Relaxed structures from a DFT study of the fcc Cu(111) / C40 TaSi2(0001) junction

They can include metastable forms and reference structures, such as a clean host or a free molecule. Learned potentials proposed many of the starting structures, and made any amorphous part.

One of the parted halves (65 Cu atoms), relaxed in r2SCAN with the first 26 atoms held:
65
Lattice="9.3347 0 0 -4.6673 8.0841 0 0 0 33" pbc="T T F"
Cu 5.385 0.207 6.5
Cu 2.872 0.829 6.5
Cu 0.359 1.451 6.5
Cu 7.181 2.073 6.5
Cu 4.667 2.695 6.5
Cu 2.154 3.317 6.5
Cu -0.359 3.938 6.5
Cu 6.462 4.56 6.5
Cu 3.949 5.182 6.5
Cu 1.436 5.804 6.5
Cu -1.077 6.426 6.5
Cu -3.59 7.048 6.5
Cu 3.231 7.67 6.5
Cu 1.436 0.415 8.529
Cu 8.258 1.036 8.529
Cu 5.744 1.658 8.529
Cu 3.231 2.28 8.529
Cu 0.718 2.902 8.529
Cu -1.795 3.524 8.529
Cu 5.026 4.146 8.529
Cu 2.513 4.768 8.529
Cu 0 5.389 8.529
Cu -2.513 6.011 8.529
Cu 4.308 6.633 8.529
Cu 1.795 7.255 8.529
Cu -0.718 7.877 8.529
Cu -0.001 0.002 10.547
Cu 6.82 0.625 10.548
Cu 4.308 1.247 10.547
Cu 1.794 1.869 10.549
Cu -0.72 2.491 10.547
Cu 6.102 3.111 10.547
Cu 3.591 3.734 10.548
Cu 1.077 4.355 10.547
Cu -1.437 4.977 10.548
Cu 5.385 5.6 10.548
Cu 2.871 6.221 10.548
Cu 0.358 6.844 10.547
Cu -2.156 7.465 10.547
Cu 5.382 0.212 12.568
Cu 2.87 0.836 12.569
Cu 0.356 1.455 12.568
Cu 7.178 2.079 12.568
Cu 4.667 2.701 12.568
Cu 2.153 3.324 12.568
Cu -0.36 3.944 12.567
Cu 6.46 4.565 12.567
Cu 3.947 5.188 12.568
Cu 1.434 5.809 12.568
Cu -1.078 6.432 12.567
Cu -3.592 7.053 12.567
Cu 3.23 7.675 12.568
Cu 1.434 0.422 14.565
Cu 8.255 1.043 14.565
Cu 5.742 1.664 14.563
Cu 3.228 2.287 14.565
Cu 0.718 2.909 14.564
Cu -1.797 3.53 14.563
Cu 5.023 4.152 14.564
Cu 2.51 4.774 14.565
Cu -0.003 5.395 14.563
Cu -2.518 6.016 14.563
Cu 4.306 6.64 14.564
Cu 1.793 7.261 14.563
Cu -0.722 7.882 14.563

One of the parted halves (40 Si and 20 Ta atoms), relaxed in r2SCAN with the first 24 atoms held:
60
Lattice="9.3347 0 0 -4.6673 8.0841 0 0 0 33" pbc="T T F"
Si 2.911 0.845 23.449
Si 7.579 0.845 23.449
Si 0.478 2.135 23.449
Si 5.145 2.135 23.449
Ta -1.806 3.511 23.449
Ta 2.861 3.511 23.449
Si 0.578 4.887 23.449
Si 5.245 4.887 23.449
Si -1.856 6.177 23.449
Si 2.811 6.177 23.449
Ta -4.14 7.553 23.449
Ta 0.528 7.553 23.449
Si 4.028 0.2 25.656
Si 8.695 0.2 25.656
Ta 1.694 1.49 25.656
Ta 6.362 1.49 25.656
Si -0.639 2.779 25.656
Si 4.028 2.779 25.656
Si 1.694 4.242 25.656
Si 6.362 4.242 25.656
Ta -0.639 5.532 25.656
Ta 4.028 5.532 25.656
Si -2.973 6.821 25.656
Si 1.694 6.821 25.656
Si 2.862 1.065 16.665
Si 0.558 2.182 16.705
Si 0.284 4.716 16.663
Si 5.191 4.879 16.71
Si -1.788 5.96 16.651
Si 3.13 6.325 16.653
Si 7.63 0.679 16.753
Si 5.032 2.207 16.754
Ta -1.921 3.332 16.912
Ta 2.8 3.679 16.912
Ta 0.53 7.527 16.862
Ta -3.948 7.597 16.922
Si 4.021 0.205 18.983
Si 8.728 0.197 19.016
Ta 1.703 1.506 19.035
Ta 6.355 1.479 19.007
Si -0.637 2.761 19.022
Si 4.005 2.797 19.015
Si 6.353 4.241 19.024
Ta -0.651 5.511 19.033
Ta 4.036 5.552 19.036
Si 1.689 6.816 18.994
Si 1.682 4.27 19.056
Si -2.95 6.809 19.058
Si 0.488 0.841 21.237
Si 5.151 0.84 21.219
Si 2.906 2.143 21.241
Si 7.566 2.132 21.224
Ta 0.518 3.512 21.247
Ta 5.191 3.51 21.237
Si -1.853 4.875 21.239
Si 2.818 4.883 21.236
Si 0.572 6.191 21.226
Si 5.244 6.182 21.241
Ta -1.796 7.555 21.244
Ta 2.867 7.551 21.232
